Relaxed structures from a DFT study of Sn on B's site at the intrinsic stacking fault on (111) in BN (F-43m)

They can include metastable forms and reference structures, such as a clean host or a free molecule. Learned potentials proposed many of the starting structures, and made any amorphous part.

A guest at one site (B131N132Sn, charge +1), relaxed in r2SCAN:
264
Lattice="7.6573 -4.4209 0 0 8.8419 0 0 0 22.9619" pbc="T T T"
N 6.381 -2.21 1.53
N 0.002 0.001 1.526
N 2.553 0 1.53
N 5.103 0.001 1.526
N 1.277 2.21 1.53
N 3.829 2.21 1.53
N 6.382 2.211 1.53
N 0 4.421 1.53
N 2.553 4.418 1.526
N 5.106 4.421 1.53
N 1.277 6.63 1.53
N 3.829 6.63 1.53
B 5.105 -2.948 2.043
B 1.277 -0.737 2.04
B 3.829 -0.737 2.04
B 6.377 -0.735 2.038
B 0 1.473 2.04
B 2.553 1.473 2.041
B 5.105 1.473 2.04
B 1.276 3.684 2.04
B 3.829 3.684 2.04
B 6.386 3.686 2.038
B 0 5.894 2.043
B 2.553 5.889 2.038
N 5.105 -2.948 3.613
N 1.278 -0.738 3.608
N 3.827 -0.738 3.608
N 6.372 -0.732 3.601
N 0 1.475 3.608
N 2.553 1.473 3.614
N 5.106 1.475 3.608
N 1.275 3.683 3.608
N 3.831 3.683 3.608
N 6.391 3.689 3.602
N 0 5.894 3.613
N 2.553 5.883 3.601
B 6.385 -3.681 4.121
B 5.1 -1.473 4.121
B 7.641 -1.464 4.104
B 1.276 0.736 4.118
B 3.83 0.736 4.118
B 6.378 0.74 4.121
B 2.553 2.948 4.118
B 5.122 2.957 4.104
B 1.275 5.153 4.121
B 3.83 5.153 4.121
B 2.553 7.349 4.104
B 0.005 7.369 4.121
N 6.387 -3.676 5.697
N 5.095 -1.473 5.697
N 7.623 -1.454 5.655
N 1.274 0.735 5.702
N 3.831 0.735 5.702
N 6.376 0.745 5.697
N 2.553 2.95 5.702
N 5.14 2.967 5.655
N 1.272 5.149 5.697
N 3.833 5.149 5.697
N 2.553 7.328 5.655
N 0.01 7.369 5.697
B 6.362 -2.203 6.208
B 2.553 -0.072 6.155
B 0 0 6.216
B 5.105 0 6.216
B 7.641 0.013 6.208
B 1.214 2.246 6.155
B 3.891 2.246 6.155
B 6.401 2.218 6.208
B 2.553 4.421 6.216
B 5.122 4.434 6.208
B 1.274 6.61 6.208
B 3.832 6.61 6.208
N 2.553 -0.299 7.686
N 1.018 2.36 7.686
N 4.088 2.36 7.686
N 6.33 -2.196 7.795
N 0.011 0.006 7.792
N 5.095 0.006 7.792
N 7.619 0.037 7.795
N 6.433 2.225 7.795
N 2.553 4.409 7.792
N 5.144 4.458 7.795
N 1.263 6.579 7.795
N 3.842 6.579 7.795
B 5.105 -2.948 8.321
B 7.567 -2.924 8.309
B 3.854 -0.827 8.309
B 6.363 -0.727 8.325
Sn 2.553 1.473 8.324
B 5.195 1.497 8.309
B 6.399 3.694 8.325
B 1.211 3.75 8.309
B 3.894 3.75 8.309
B 0 5.894 8.321
B 2.553 5.874 8.325
B 1.252 8.015 8.309
N 5.105 -2.948 9.893
N 1.282 -0.74 9.893
N 3.824 -0.74 9.893
N 6.377 -0.734 9.892
N 0 1.479 9.893
N 5.105 1.479 9.893
N 1.271 3.681 9.893
N 3.834 3.681 9.893
N 6.386 3.687 9.892
N 0 5.894 9.893
N 2.553 5.889 9.892
N 2.553 1.473 10.206
B 5.108 -1.478 10.43
B 7.651 -1.47 10.432
B 6.387 0.737 10.43
B 7.655 2.942 10.43
B 5.112 2.951 10.432
B 1.274 5.162 10.43
B 3.832 5.162 10.43
B 6.376 5.158 10.43
B 2.553 7.36 10.432
B 1.245 0.718 10.515
B 3.861 0.718 10.515
B 2.553 2.984 10.515
N 2.553 -1.472 12.002
N 5.107 -1.477 11.999
N 1.251 0.722 12.049
N 3.854 0.722 12.049
N 6.385 0.736 11.999
N 0.002 2.946 12.002
N 5.104 2.946 12.002
N 7.655 2.944 11.999
N 2.553 2.976 12.049
N 1.275 5.161 11.999
N 3.83 5.161 11.999
N 6.378 5.157 11.999
B 5.105 -2.948 12.533
B 6.383 -0.738 12.535
B 6.38 3.683 12.535
B 0 5.894 12.533
B 2.553 5.896 12.535
B 7.645 -2.948 12.553
B 3.836 -0.748 12.553
B 2.553 1.473 12.57
B 5.118 1.473 12.553
B 1.271 3.695 12.553
B 3.835 3.695 12.553
B 1.27 8.094 12.553
N 5.105 -2.948 14.1
N 7.652 -2.945 14.11
N 3.829 -0.743 14.11
N 6.38 -0.736 14.1
N 2.553 1.473 14.115
N 5.11 1.476 14.11
N 1.272 3.687 14.11
N 3.834 3.687 14.11
N 6.383 3.685 14.1
N 0 5.894 14.1
N 2.553 5.893 14.1
N 1.276 8.099 14.11
B 5.106 -1.476 14.631
B 7.654 -1.472 14.634
B 1.273 0.735 14.637
B 3.832 0.735 14.637
B 6.384 0.737 14.631
B 5.109 2.949 14.634
B 2.553 2.951 14.637
B 1.275 5.159 14.631
B 3.83 5.159 14.631
B 6.379 5.158 14.631
B -0.001 7.366 14.631
B 2.553 7.364 14.634
N 5.106 -1.475 16.183
N 7.656 -1.473 16.184
N 1.275 0.736 16.184
N 3.83 0.736 16.184
N 6.383 0.736 16.183
N 2.553 2.948 16.184
N 5.106 2.948 16.184
N 7.656 2.946 16.183
N 1.276 5.159 16.183
N 3.829 5.159 16.183
N 6.38 5.157 16.183
N 2.553 7.367 16.184
B 3.829 -2.211 16.705
B 6.381 -2.211 16.705
B 2.553 -0.001 16.705
B 5.107 -0.001 16.705
B 1.276 2.211 16.705
B 3.83 2.211 16.705
B 6.382 2.21 16.705
B 0 4.421 16.705
B 2.553 4.422 16.705
B 5.105 4.421 16.705
B 7.656 4.42 16.705
B 1.276 6.631 16.705
N 3.829 -2.211 18.259
N 6.381 -2.211 18.259
N 0 -0.001 18.259
N 2.553 0 18.259
N 5.106 -0.001 18.259
N 1.276 2.21 18.259
N 3.829 2.21 18.259
N 6.381 2.21 18.259
N 0 4.421 18.259
N 2.553 4.421 18.259
N 5.105 4.421 18.259
N 1.276 6.631 18.259
B 5.105 -2.948 18.778
B 1.276 -0.737 18.778
B 3.829 -0.737 18.778
B 6.382 -0.737 18.778
B 0 1.473 18.778
B 2.553 1.473 18.778
B 5.105 1.473 18.778
B 1.276 3.684 18.778
B 3.829 3.684 18.778
B 6.381 3.684 18.778
B 0 5.894 18.778
B 2.553 5.895 18.778
N 5.105 -2.948 20.336
N 1.276 -0.737 20.336
N 3.829 -0.737 20.336
N 6.381 -0.737 20.336
N 0 1.473 20.336
N 2.553 1.473 20.335
N 5.105 1.473 20.336
N 1.277 3.684 20.336
N 3.829 3.684 20.336
N 6.381 3.684 20.336
N 0 5.894 20.336
N 2.553 5.894 20.336
B 6.381 -3.684 20.852
B 2.553 -1.474 20.852
B 5.105 -1.474 20.852
B 1.277 0.737 20.852
B 3.829 0.737 20.852
B 6.381 0.737 20.852
B 0 2.947 20.852
B 2.553 2.947 20.852
B 5.105 2.947 20.852
B 1.276 5.158 20.852
B 3.829 5.158 20.852
B 0 7.368 20.852
N 6.381 -3.684 22.413
N 2.553 -1.474 22.414
N 5.105 -1.474 22.413
N 1.277 0.737 22.412
N 3.828 0.737 22.412
N 6.381 0.737 22.413
N 0 2.947 22.414
N 2.553 2.947 22.412
N 5.105 2.947 22.414
N 1.276 5.157 22.413
N 3.829 5.157 22.413
N 0 7.368 22.413
B 3.829 -2.211 22.927
B 6.381 -2.211 22.927
B 0.001 0 22.926
B 2.553 0 22.927
B 5.104 0 22.926
B 1.277 2.21 22.927
B 3.829 2.21 22.927
B 6.382 2.21 22.927
B 0 4.421 22.927
B 2.553 4.42 22.926
B 5.105 4.421 22.927
B 1.276 6.631 22.927

A guest at one site (B131N132Sn, charge +1), relaxed in r2SCAN:
264
Lattice="7.6573 -4.4209 0 0 8.8419 0 0 0 22.9619" pbc="T T T"
N 2.553 -0.297 1.434
N 1.019 2.358 1.434
N 4.086 2.358 1.434
N 6.33 -2.197 1.542
N 0.01 0.005 1.539
N 5.095 0.005 1.539
N 7.62 0.037 1.542
N 6.433 2.224 1.542
N 2.553 4.409 1.539
N 5.143 4.458 1.542
N 1.263 6.579 1.542
N 3.842 6.579 1.542
B 5.105 -2.948 2.069
B 7.568 -2.925 2.056
B 3.854 -0.826 2.056
B 6.364 -0.727 2.072
Sn 2.553 1.473 2.081
B 5.195 1.496 2.056
B 6.399 3.694 2.072
B 1.212 3.75 2.056
B 3.893 3.75 2.056
B 0 5.894 2.069
B 2.553 5.874 2.072
B 1.251 8.016 2.056
N 5.105 -2.948 3.642
N 1.281 -0.74 3.641
N 3.825 -0.74 3.641
N 6.377 -0.735 3.639
N 0 1.478 3.641
N 5.105 1.478 3.641
N 1.272 3.681 3.641
N 3.834 3.681 3.641
N 6.385 3.686 3.639
N 0 5.894 3.642
N 2.553 5.889 3.639
N 2.553 1.473 3.966
B 5.109 -1.478 4.173
B 7.651 -1.47 4.173
B 6.387 0.735 4.173
B 7.653 2.943 4.174
B 5.111 2.95 4.173
B 1.275 5.163 4.174
B 3.83 5.163 4.174
B 6.376 5.156 4.174
B 2.553 7.361 4.173
B 1.243 0.717 4.261
B 3.862 0.717 4.261
B 2.553 2.985 4.261
N 2.553 -1.474 5.731
N 5.108 -1.476 5.731
N 6.384 0.734 5.731
N 0 2.947 5.731
N 5.105 2.947 5.731
N 7.654 2.945 5.731
N 1.277 5.161 5.731
N 3.829 5.161 5.731
N 6.378 5.155 5.731
N 1.249 0.72 5.783
N 3.857 0.72 5.783
N 2.553 2.979 5.783
B 3.831 -2.21 6.258
B 6.381 -2.214 6.258
B 2.553 -0.011 6.283
B 5.121 -0.009 6.282
B 1.267 2.216 6.283
B 3.838 2.216 6.283
B 6.382 2.207 6.258
B 0.002 4.422 6.258
B 2.553 4.438 6.282
B 5.103 4.422 6.258
B 7.642 4.412 6.282
B 1.274 6.632 6.258
N 3.83 -2.209 7.813
N 6.382 -2.212 7.813
N 2.553 -0.004 7.824
N 5.114 -0.006 7.826
N 1.273 2.212 7.824
N 3.832 2.212 7.824
N 6.381 2.209 7.813
N 0.002 4.421 7.813
N 2.553 4.431 7.826
N 5.103 4.421 7.813
N 7.648 4.415 7.826
N 1.276 6.632 7.813
B 5.105 -2.948 8.337
B 7.654 -2.949 8.344
B 3.832 -0.74 8.344
B 6.386 -0.74 8.343
B 2.553 1.473 8.344
B 5.109 1.471 8.344
B 1.276 3.688 8.344
B 3.829 3.688 8.344
B 6.377 3.681 8.343
B 0 5.894 8.337
B 2.553 5.899 8.343
B 1.273 8.102 8.344
N 5.105 -2.948 9.891
N 7.656 -2.948 9.894
N 3.83 -0.738 9.894
N 6.384 -0.739 9.894
N 2.553 1.473 9.893
N 5.106 1.473 9.894
N 1.276 3.685 9.894
N 3.829 3.685 9.894
N 6.378 3.682 9.894
N 0 5.894 9.891
N 2.553 5.897 9.894
N 1.275 8.104 9.894
B 2.553 -1.474 10.42
B 5.106 -1.475 10.419
B 1.276 0.736 10.419
B 3.83 0.736 10.419
B 6.383 0.736 10.419
B 0.001 2.947 10.42
B 2.553 2.948 10.419
B 5.105 2.947 10.42
B 7.656 2.946 10.419
B 1.276 5.159 10.419
B 3.829 5.159 10.419
B 6.38 5.157 10.419
N 6.381 -3.685 11.985
N 2.553 -1.474 11.986
N 5.106 -1.474 11.985
N 1.276 0.736 11.985
N 3.829 0.736 11.985
N 6.382 0.736 11.985
N 0.001 2.947 11.986
N 2.553 2.947 11.985
N 5.105 2.947 11.986
N 1.276 5.158 11.985
N 3.829 5.158 11.985
N 0 7.368 11.985
B 5.105 -2.948 12.512
B 1.276 -0.737 12.512
B 3.829 -0.737 12.512
B 6.382 -0.737 12.513
B 0 1.473 12.512
B 2.553 1.473 12.512
B 5.105 1.473 12.512
B 1.277 3.684 12.512
B 3.829 3.684 12.512
B 6.381 3.684 12.513
B 0 5.894 12.512
B 2.553 5.894 12.513
N 5.105 -2.948 14.081
N 1.276 -0.737 14.081
N 3.829 -0.737 14.081
N 6.381 -0.737 14.081
N 0 1.473 14.081
N 2.553 1.473 14.08
N 5.105 1.473 14.081
N 1.276 3.684 14.081
N 3.829 3.684 14.081
N 6.381 3.684 14.081
N 0 5.894 14.081
N 2.553 5.894 14.081
B 6.381 -3.685 14.601
B 2.553 -1.474 14.601
B 5.105 -1.474 14.601
B 1.277 0.736 14.6
B 3.829 0.736 14.6
B 6.381 0.736 14.601
B 0 2.947 14.601
B 2.553 2.947 14.6
B 5.105 2.947 14.601
B 1.276 5.157 14.601
B 3.829 5.157 14.601
B 0 7.368 14.601
N 6.381 -3.684 16.16
N 2.553 -1.474 16.161
N 5.105 -1.474 16.16
N 1.277 0.737 16.16
N 3.828 0.737 16.16
N 6.381 0.737 16.16
N 0 2.947 16.161
N 2.553 2.946 16.16
N 5.105 2.947 16.161
N 1.276 5.157 16.16
N 3.829 5.157 16.16
N 0 7.368 16.16
B 3.829 -2.211 16.675
B 6.381 -2.211 16.675
B 0.001 0 16.673
B 2.553 0 16.674
B 5.104 0 16.673
B 1.277 2.21 16.674
B 3.829 2.21 16.674
B 6.382 2.21 16.675
B 0 4.421 16.675
B 2.553 4.42 16.673
B 5.105 4.421 16.675
B 1.276 6.631 16.675
N 6.381 -2.21 18.239
N 0.002 0.001 18.236
N 2.553 0 18.239
N 5.103 0.001 18.236
N 1.277 2.21 18.239
N 3.829 2.21 18.239
N 6.382 2.21 18.239
N 0 4.421 18.239
N 2.553 4.418 18.236
N 5.106 4.421 18.239
N 1.276 6.63 18.239
N 3.829 6.63 18.239
B 1.277 -0.737 18.749
B 3.829 -0.737 18.749
B 6.377 -0.735 18.748
B 0 1.473 18.749
B 5.105 1.473 18.749
B 1.276 3.684 18.749
B 3.829 3.684 18.749
B 6.386 3.686 18.748
B 2.553 5.889 18.748
B 5.105 -2.948 18.752
B 2.553 1.473 18.751
B 0 5.894 18.752
N 5.105 -2.948 20.323
N 1.278 -0.739 20.318
N 3.827 -0.739 20.318
N 6.372 -0.732 20.311
N 0 1.475 20.318
N 2.553 1.473 20.323
N 5.106 1.475 20.318
N 1.275 3.683 20.318
N 3.831 3.683 20.318
N 6.391 3.689 20.311
N 0 5.894 20.323
N 2.553 5.883 20.311
B 6.385 -3.681 20.831
B 5.1 -1.473 20.831
B 7.641 -1.465 20.814
B 1.276 0.736 20.828
B 3.83 0.736 20.828
B 6.378 0.74 20.831
B 2.553 2.948 20.828
B 5.121 2.956 20.814
B 1.275 5.153 20.831
B 3.83 5.153 20.831
B 2.553 7.349 20.814
B 0.005 7.369 20.831
N 6.387 -3.677 22.407
N 5.096 -1.474 22.407
N 7.623 -1.454 22.365
N 1.274 0.735 22.411
N 3.831 0.735 22.411
N 6.376 0.744 22.407
N 2.553 2.95 22.411
N 5.139 2.967 22.365
N 1.272 5.149 22.407
N 3.833 5.149 22.407
N 2.553 7.328 22.365
N 0.01 7.368 22.407
B 6.362 -2.203 22.917
B 2.553 -0.071 22.865
B 0 -0.001 22.925
B 5.105 -0.001 22.925
B 7.641 0.012 22.917
B 1.215 2.246 22.865
B 3.89 2.246 22.865
B 6.401 2.218 22.917
B 2.553 4.421 22.925
B 5.122 4.433 22.917
B 1.274 6.61 22.917
B 3.832 6.61 22.917

A guest at one site (B131N132Sn, charge +1), relaxed in r2SCAN:
264
Lattice="7.6573 -4.4209 0 0 8.8419 0 0 0 22.9619" pbc="T T T"
N 3.825 -2.208 1.555
N 6.377 -2.213 1.556
N 2.553 0.005 1.556
N 5.105 0 1.558
N 1.281 2.208 1.556
N 3.833 2.213 1.555
N 6.386 2.208 1.556
N 0.001 4.416 1.555
N 2.553 4.421 1.558
N 5.105 4.426 1.556
N 1.272 6.629 1.556
N 0.001 0 1.882
B 5.099 -2.943 2.089
B 3.835 -0.738 2.089
B 6.38 -0.731 2.089
B 2.559 1.477 2.089
B 5.101 1.47 2.089
B 1.278 3.69 2.089
B 3.824 3.683 2.089
B 0.001 5.887 2.089
B 2.557 5.891 2.089
B 1.31 -0.756 2.177
B 0.001 1.512 2.177
B 6.348 3.665 2.177
N 5.105 -2.947 3.646
N 3.832 -0.739 3.647
N 6.382 -0.733 3.647
N 2.553 1.474 3.646
N 5.102 1.472 3.647
N 1.276 3.688 3.647
N 3.826 3.682 3.647
N 0.001 5.894 3.646
N 2.556 5.893 3.647
N 1.305 -0.753 3.699
N 0.001 1.506 3.699
N 6.354 3.668 3.698
B 6.372 -3.679 4.199
B 2.568 -1.483 4.198
B 5.107 -1.472 4.174
B 1.286 0.742 4.199
B 3.83 0.734 4.174
B 6.379 0.738 4.174
B 2.551 2.949 4.174
B 5.09 2.938 4.198
B 0.001 2.965 4.198
B 1.279 5.159 4.174
B 3.829 5.155 4.174
B 0.001 7.357 4.199
N 6.379 -3.682 5.74
N 2.562 -1.479 5.742
N 5.107 -1.474 5.729
N 1.28 0.739 5.74
N 3.828 0.735 5.729
N 6.381 0.738 5.729
N 2.551 2.947 5.729
N 5.096 2.942 5.742
N 0.001 2.958 5.742
N 1.278 5.159 5.729
N 3.83 5.156 5.729
N 0.001 7.365 5.74
B 3.833 -2.213 6.259
B 6.381 -2.206 6.26
B 0.001 0 6.26
B 2.557 -0.002 6.26
B 5.105 0 6.253
B 1.277 2.215 6.26
B 3.825 2.208 6.259
B 6.378 2.208 6.26
B 0.001 4.426 6.259
B 2.553 4.421 6.253
B 5.101 4.419 6.26
B 1.28 6.629 6.26
N 3.832 -2.212 7.81
N 6.381 -2.209 7.811
N 0.001 0 7.81
N 2.554 -0.001 7.811
N 5.105 0 7.807
N 1.277 2.212 7.811
N 3.826 2.209 7.81
N 6.38 2.21 7.811
N 0.001 4.424 7.81
N 2.553 4.421 7.807
N 5.104 4.42 7.811
N 1.278 6.631 7.811
B 5.106 -2.948 8.332
B 1.278 -0.737 8.331
B 3.83 -0.738 8.331
B 6.382 -0.735 8.331
B 0.001 1.475 8.331
B 2.553 1.473 8.332
B 5.104 1.473 8.331
B 1.277 3.686 8.331
B 3.828 3.683 8.331
B 6.381 3.684 8.331
B 0.001 5.895 8.332
B 2.554 5.894 8.331
N 5.106 -2.948 9.886
N 1.277 -0.737 9.885
N 3.83 -0.737 9.885
N 6.382 -0.736 9.885
N 0.001 1.474 9.885
N 2.553 1.473 9.886
N 5.105 1.473 9.885
N 1.277 3.685 9.885
N 3.829 3.684 9.885
N 6.381 3.684 9.885
N 0.001 5.895 9.886
N 2.553 5.894 9.885
B 6.382 -3.684 10.409
B 2.553 -1.474 10.408
B 5.106 -1.474 10.409
B 1.277 0.737 10.409
B 3.829 0.737 10.409
B 6.381 0.737 10.409
B 0.001 2.948 10.408
B 2.553 2.947 10.409
B 5.105 2.947 10.408
B 1.277 5.158 10.409
B 3.829 5.158 10.409
B 0.001 7.368 10.409
N 6.382 -3.684 11.978
N 2.553 -1.474 11.978
N 5.105 -1.474 11.978
N 1.277 0.737 11.978
N 3.829 0.737 11.978
N 6.382 0.737 11.978
N 0.001 2.947 11.978
N 2.553 2.947 11.978
N 5.105 2.947 11.978
N 1.277 5.158 11.978
N 3.829 5.158 11.978
N 0.001 7.368 11.978
B 5.105 -2.947 12.503
B 1.277 -0.737 12.502
B 3.829 -0.737 12.502
B 6.382 -0.737 12.502
B 0.001 1.473 12.502
B 2.553 1.474 12.503
B 5.105 1.474 12.502
B 1.277 3.684 12.502
B 3.829 3.684 12.502
B 6.382 3.684 12.502
B 0.001 5.895 12.503
B 2.553 5.895 12.502
N 5.105 -2.947 14.075
N 1.276 -0.737 14.074
N 3.829 -0.737 14.074
N 6.382 -0.737 14.074
N 0.001 1.473 14.074
N 2.553 1.474 14.075
N 5.106 1.474 14.074
N 1.277 3.684 14.074
N 3.829 3.684 14.074
N 6.382 3.684 14.074
N 0.001 5.895 14.075
N 2.553 5.895 14.074
B 6.382 -3.684 14.591
B 2.552 -1.473 14.59
B 5.105 -1.473 14.592
B 1.277 0.737 14.591
B 3.829 0.737 14.592
B 6.381 0.737 14.592
B 0.001 2.946 14.59
B 2.553 2.948 14.592
B 5.106 2.948 14.59
B 1.277 5.158 14.592
B 3.829 5.158 14.592
B 0.001 7.368 14.591
N 6.382 -3.684 16.155
N 2.551 -1.473 16.152
N 5.105 -1.473 16.155
N 1.276 0.737 16.155
N 3.83 0.737 16.155
N 6.382 0.736 16.155
N 0.001 2.945 16.152
N 2.554 2.948 16.155
N 5.107 2.948 16.152
N 1.277 5.157 16.155
N 3.828 5.158 16.155
N 0.001 7.369 16.155
B 3.825 -2.208 16.664
B 6.382 -2.21 16.666
B 0.001 0 16.667
B 2.553 0 16.666
B 5.105 0 16.668
B 1.277 2.21 16.666
B 3.834 2.213 16.664
B 6.382 2.211 16.666
B 0.001 4.416 16.664
B 2.553 4.421 16.668
B 5.105 4.421 16.666
B 1.277 6.631 16.666
N 3.82 -2.205 18.227
N 6.38 -2.211 18.234
N 0.001 0 18.239
N 2.553 0.002 18.234
N 5.105 0 18.239
N 1.279 2.21 18.234
N 3.838 2.216 18.227
N 6.383 2.209 18.234
N 0.001 4.41 18.227
N 2.553 4.421 18.238
N 5.105 4.423 18.234
N 1.275 6.63 18.234
B 5.089 -2.938 18.73
B 1.278 -0.737 18.744
B 3.826 -0.733 18.747
B 6.38 -0.741 18.747
B 0.001 1.475 18.744
B 2.569 1.483 18.73
B 5.11 1.475 18.747
B 1.278 3.68 18.747
B 3.833 3.688 18.747
B 6.381 3.684 18.744
B 0.001 5.876 18.73
B 2.548 5.896 18.747
N 5.071 -2.927 20.281
N 1.279 -0.738 20.327
N 3.824 -0.729 20.322
N 6.377 -0.745 20.322
N 0.001 1.477 20.327
N 2.587 1.493 20.281
N 5.115 1.474 20.322
N 1.281 3.676 20.322
N 3.834 3.692 20.322
N 6.379 3.683 20.327
N 0.001 5.855 20.281
N 2.543 5.895 20.322
B 6.32 -3.648 20.781
B 2.553 -1.474 20.841
B 5.089 -1.461 20.833
B 3.849 0.745 20.833
B 6.379 0.716 20.833
B 1.338 0.772 20.781
B 0.001 2.948 20.841
B 5.105 2.947 20.841
B 2.57 2.96 20.833
B 1.28 5.137 20.833
B 3.81 5.166 20.833
B 0.001 7.297 20.781
N 6.125 -3.536 22.312
N 1.534 0.885 22.312
N 0.001 7.072 22.312
N 2.543 -1.468 22.417
N 5.067 -1.436 22.42
N 6.368 0.685 22.42
N 3.88 0.751 22.42
N 0.001 2.936 22.417
N 2.591 2.985 22.42
N 5.116 2.953 22.417
N 1.29 5.106 22.42
N 3.778 5.172 22.42
B 3.812 -2.2 22.95
B 6.317 -2.144 22.934
B 2.643 0.023 22.934
B 5.105 0 22.946
B 6.356 2.121 22.934
B 3.847 2.221 22.95
B 1.341 2.277 22.934
B 0.001 4.401 22.95
B 2.553 4.421 22.946
B 5.016 4.444 22.934
B 1.302 6.542 22.934
Sn 0.001 0 22.959
